Relaxed structures: I4/mcm BaTe2(101) on F-43m LiAlGe(110)

3 cells of BaTe2(101) on 5 of LiAlGe(110), with [010] along [1-1-2]; the film is strained by +4.1% and −3.1% in the plane and +0.0% along its normal. The learned potential PET-MAD placed the film on the substrate, for up to three pairs of terminations. DFT then relaxed up to 6 Å on each side of the interface, with the rest of the substrate held and the rest of the film rigid, and the same atoms of each slab alone.

The interface (55 Al, 24 Ba, 55 Ge, 55 Li and 48 Te atoms), relaxed in r2SCAN+rVV10:
237
Lattice="4.2082 5.9513 0 -12.6245 11.9025 0 0 0 60.48" pbc="T T F"
Li -4.209 5.789 7.919
Li -0.001 5.789 7.919
Li -8.417 11.741 7.919
Li -4.209 11.741 7.919
Li -8.417 17.692 7.919
Ge -6.313 7.388 8.14
Ge -2.105 7.388 8.14
Ge 2.103 7.388 8.14
Ge -10.521 13.34 8.14
Ge -6.313 13.34 8.14
Al 0 2.587 8.7
Al -8.417 8.538 8.7
Al -4.209 8.538 8.7
Al 0 8.538 8.7
Al -8.417 14.489 8.7
Ge -4.208 4.513 10.326
Ge 0.001 4.513 10.326
Al -6.312 6.014 10.285
Al -2.104 6.014 10.285
Al 2.105 6.014 10.285
Ge -8.416 10.464 10.326
Ge -4.208 10.464 10.326
Al -10.52 11.966 10.285
Al -6.312 11.966 10.285
Ge -8.416 16.416 10.326
Li -2.104 3.006 10.385
Li 2.104 3.006 10.385
Li -6.312 8.957 10.385
Li -2.104 8.957 10.385
Li -6.312 14.908 10.385
Al 0 2.965 12.442
Al -8.416 8.917 12.442
Al -4.208 8.917 12.442
Al 0 8.917 12.442
Al -8.416 14.868 12.442
Li -4.208 5.945 12.452
Li 0.001 5.945 12.452
Ge -6.312 7.429 12.469
Ge -2.104 7.429 12.469
Ge 2.104 7.429 12.469
Li -8.416 11.896 12.452
Li -4.208 11.896 12.452
Ge -10.52 13.38 12.469
Ge -6.312 13.38 12.469
Li -8.416 17.848 12.452
Li -2.104 2.976 14.552
Li 2.104 2.976 14.552
Ge -4.208 4.463 14.552
Ge 0 4.463 14.552
Al -6.312 5.951 14.552
Al -2.104 5.951 14.552
Al 2.104 5.951 14.552
Li -6.312 8.927 14.552
Li -2.104 8.927 14.552
Ge -8.416 10.415 14.552
Ge -4.208 10.415 14.552
Al -10.521 11.902 14.552
Al -6.312 11.902 14.552
Li -6.312 14.878 14.552
Ge -8.416 16.366 14.552
Li 0 0 16.656
Al 0 2.976 16.656
Li -4.208 5.951 16.656
Li 0 5.951 16.656
Ge -6.312 7.439 16.656
Ge -2.104 7.439 16.656
Ge 2.104 7.439 16.656
Al -8.416 8.927 16.656
Al -4.208 8.927 16.656
Al 0 8.927 16.656
Li -8.416 11.902 16.656
Li -4.208 11.902 16.656
Ge -10.521 13.39 16.656
Ge -6.312 13.39 16.656
Al -8.416 14.878 16.656
Li -2.104 2.976 18.76
Li 2.104 2.976 18.76
Ge -4.208 4.463 18.76
Ge 0 4.463 18.76
Al -6.312 5.951 18.76
Al -2.104 5.951 18.76
Al 2.104 5.951 18.76
Li -6.312 8.927 18.76
Li -2.104 8.927 18.76
Ge -8.416 10.415 18.76
Ge -4.208 10.415 18.76
Al -10.521 11.902 18.76
Al -6.312 11.902 18.76
Li -6.312 14.878 18.76
Ge -8.416 16.366 18.76
Li 0 0 20.864
Al 0 2.976 20.864
Li -4.208 5.951 20.864
Li 0 5.951 20.864
Ge -6.312 7.439 20.864
Ge -2.104 7.439 20.864
Ge 2.104 7.439 20.864
Al -8.416 8.927 20.864
Al -4.208 8.927 20.864
Al 0 8.927 20.864
Li -8.416 11.902 20.864
Li -4.208 11.902 20.864
Ge -10.521 13.39 20.864
Ge -6.312 13.39 20.864
Al -8.416 14.878 20.864
Li -2.104 2.976 22.969
Li 2.104 2.976 22.969
Ge -4.208 4.463 22.969
Ge 0 4.463 22.969
Al -6.312 5.951 22.969
Al -2.104 5.951 22.969
Al 2.104 5.951 22.969
Li -6.312 8.927 22.969
Li -2.104 8.927 22.969
Ge -8.416 10.415 22.969
Ge -4.208 10.415 22.969
Al -10.521 11.902 22.969
Al -6.312 11.902 22.969
Li -6.312 14.878 22.969
Ge -8.416 16.366 22.969
Ge 2.097 7.417 25.047
Li 0.004 0.01 25.084
Al -0.012 2.967 25.094
Li -4.22 5.91 25.121
Li 0.004 5.933 25.081
Ge -6.314 7.423 25.067
Ge -2.112 7.401 25.054
Al -8.416 8.939 25.107
Al -4.213 8.905 25.087
Al -0.015 8.907 25.109
Li -8.416 11.915 25.078
Li -4.198 11.899 25.077
Ge -10.52 13.39 25.052
Ge -6.301 13.385 25.063
Al -8.423 14.883 25.098
Li -2.162 8.916 27.131
Li -6.353 14.923 27.143
Li -2.053 2.945 27.17
Li 2.106 3.021 27.159
Ge -0.004 4.455 27.172
Al -2.1 5.899 27.22
Al 2.047 5.946 27.228
Li -6.267 8.958 27.151
Ge -4.2 10.409 27.174
Ge -8.41 10.525 27.217
Al -6.277 11.944 27.234
Al -10.543 11.975 27.245
Ge -8.421 16.397 27.186
Ge -4.228 4.455 27.265
Al -2.129 11.921 27.258
Al -0.023 8.385 28.841
Al -8.426 8.607 28.801
Ge -2.189 7.332 29.233
Al -0.095 2.935 29.267
Ge 2.109 7.342 29.306
Ge -6.351 7.449 29.322
Al -4.243 8.781 29.26
Ge -6.264 13.37 29.318
Ge -10.513 13.479 29.26
Al -8.355 14.776 29.264
Li -4.198 11.691 29.445
Li -12.545 11.868 29.45
Li -8.336 11.941 30.124
Li -4.353 5.895 30.217
Li 1.874 5.371 31.099
Te -0.648 4.258 31.492
Te -8.178 16.101 31.545
Te -3.93 10.033 31.588
Ba -1.283 7.614 32.443
Ba -4.06 13.422 32.367
Ba -11.093 13.618 32.558
Te -7.723 12.597 32.894
Te -4.779 6.68 32.956
Te 2.115 6.874 33.3
Te -8.022 10.315 34.494
Te -0.876 10.38 34.59
Te 1.851 4.511 34.753
Ba -4.478 9.436 35.12
Ba -7.331 15.367 35.122
Ba -1.594 3.607 35.224
Te -4.897 12.856 35.819
Te 0.679 0.958 35.878
Te -2.123 6.962 35.851
Te -6.946 7.803 37.357
Te 0.068 7.803 37.357
Te -9.751 13.754 37.357
Ba -4.564 5.267 38.012
Ba 2.449 5.267 38.012
Ba -7.37 11.218 38.012
Te -1.08 4.309 38.6
Te -3.886 10.26 38.6
Te -6.691 16.211 38.6
Te -1.256 2.038 40.207
Te -4.061 7.989 40.207
Te -6.867 13.94 40.207
Ba -0.582 7.031 40.798
Ba -10.401 12.982 40.798
Ba -3.387 12.982 40.798
Te 1.796 4.491 41.452
Te -8.023 10.442 41.452
Te -1.009 10.442 41.452
Te -3.079 5.459 42.966
Te -5.884 11.41 42.966
Te -8.69 17.362 42.966
Ba -0.697 2.923 43.622
Ba -3.503 8.874 43.622
Ba -6.308 14.825 43.622
Te -7.033 7.916 44.209
Te -0.019 7.916 44.209
Te -9.838 13.867 44.209
Te -0.194 5.645 45.816
Te -10.014 11.596 45.816
Te -3 11.596 45.816
Ba -3.729 4.687 46.407
Ba 3.285 4.687 46.407
Ba -6.534 10.639 46.407
Te -1.35 2.147 47.062
Te -4.156 8.098 47.062
Te -6.961 14.05 47.062
Te 0.817 3.078 48.551
Te -9.002 9.029 48.551
Te -1.989 9.029 48.551
Ba -6.718 6.466 49.231
Ba 0.296 6.466 49.231
Ba -9.524 12.417 49.231
Te -3.315 5.447 49.873
Te 3.699 5.447 49.873
Te -6.12 11.399 49.873
Te -6.464 9.023 51.567
Te 0.55 9.023 51.567
Te -9.269 14.975 51.567
Ba -0.121 2.559 51.918
Ba -2.926 8.511 51.918
Ba -5.731 14.462 51.918
Te -0.349 6.234 52.584
Te -10.168 12.185 52.584
Te -3.154 12.185 52.584

The strained slab of I4/mcm BaTe2(101) alone (24 Ba and 48 Te atoms), relaxed in r2SCAN+rVV10:
72
Lattice="4.2082 5.9513 0 -12.6245 11.9025 0 0 0 34.56" pbc="T T F"
Te -3.854 9.749 6.848
Te -6.697 15.556 6.89
Te -0.322 3.892 7.265
Ba -10.736 12.947 7.463
Ba -3.999 13.361 7.579
Ba -1.217 7.711 7.747
Te -4.621 6.965 7.861
Te 2.521 6.907 8.069
Te -7.394 12.651 8.203
Te 1.625 4.422 9.165
Te -7.87 10.255 9.74
Te -0.816 10.534 9.704
Ba -4.426 9.416 10.287
Ba -7.138 15.336 10.297
Ba -1.772 3.462 10.418
Te 0.714 1.013 10.804
Te -2.13 6.833 11.009
Te -4.904 12.78 10.987
Te -6.966 7.77 12.487
Te 0.048 7.77 12.487
Te -9.771 13.721 12.487
Ba -4.585 5.234 13.142
Ba 2.429 5.234 13.142
Ba -7.39 11.185 13.142
Te -1.101 4.276 13.73
Te -3.906 10.227 13.73
Te -6.712 16.178 13.73
Te -1.276 2.005 15.337
Te -4.082 7.956 15.337
Te -6.887 13.907 15.337
Ba -0.602 6.998 15.928
Ba -10.421 12.95 15.928
Ba -3.408 12.95 15.928
Te 1.776 4.458 16.582
Te -8.043 10.409 16.582
Te -1.029 10.409 16.582
Te -3.099 5.426 18.096
Te -5.905 11.377 18.096
Te -8.71 17.329 18.096
Ba -0.718 2.89 18.751
Ba -3.523 8.841 18.751
Ba -6.329 14.793 18.751
Te -7.053 7.883 19.339
Te -0.039 7.883 19.339
Te -9.858 13.835 19.339
Te -0.215 5.612 20.946
Te -10.034 11.563 20.946
Te -3.02 11.563 20.946
Ba -3.749 4.655 21.537
Ba 3.265 4.655 21.537
Ba -6.554 10.606 21.537
Te -1.371 2.114 22.192
Te -4.176 8.066 22.192
Te -6.981 14.017 22.192
Te 0.796 3.045 23.681
Te -9.023 8.996 23.681
Te -2.009 8.996 23.681
Ba -6.739 6.433 24.361
Ba 0.275 6.433 24.361
Ba -9.544 12.384 24.361
Te -3.335 5.415 25.003
Te 3.678 5.415 25.003
Te -6.141 11.366 25.003
Te -6.484 8.99 26.697
Te 0.53 8.99 26.697
Te -9.29 14.942 26.697
Ba -0.141 2.527 27.048
Ba -2.946 8.478 27.048
Ba -5.752 14.429 27.048
Te -0.369 6.201 27.714
Te -10.188 12.152 27.714
Te -3.175 12.152 27.714
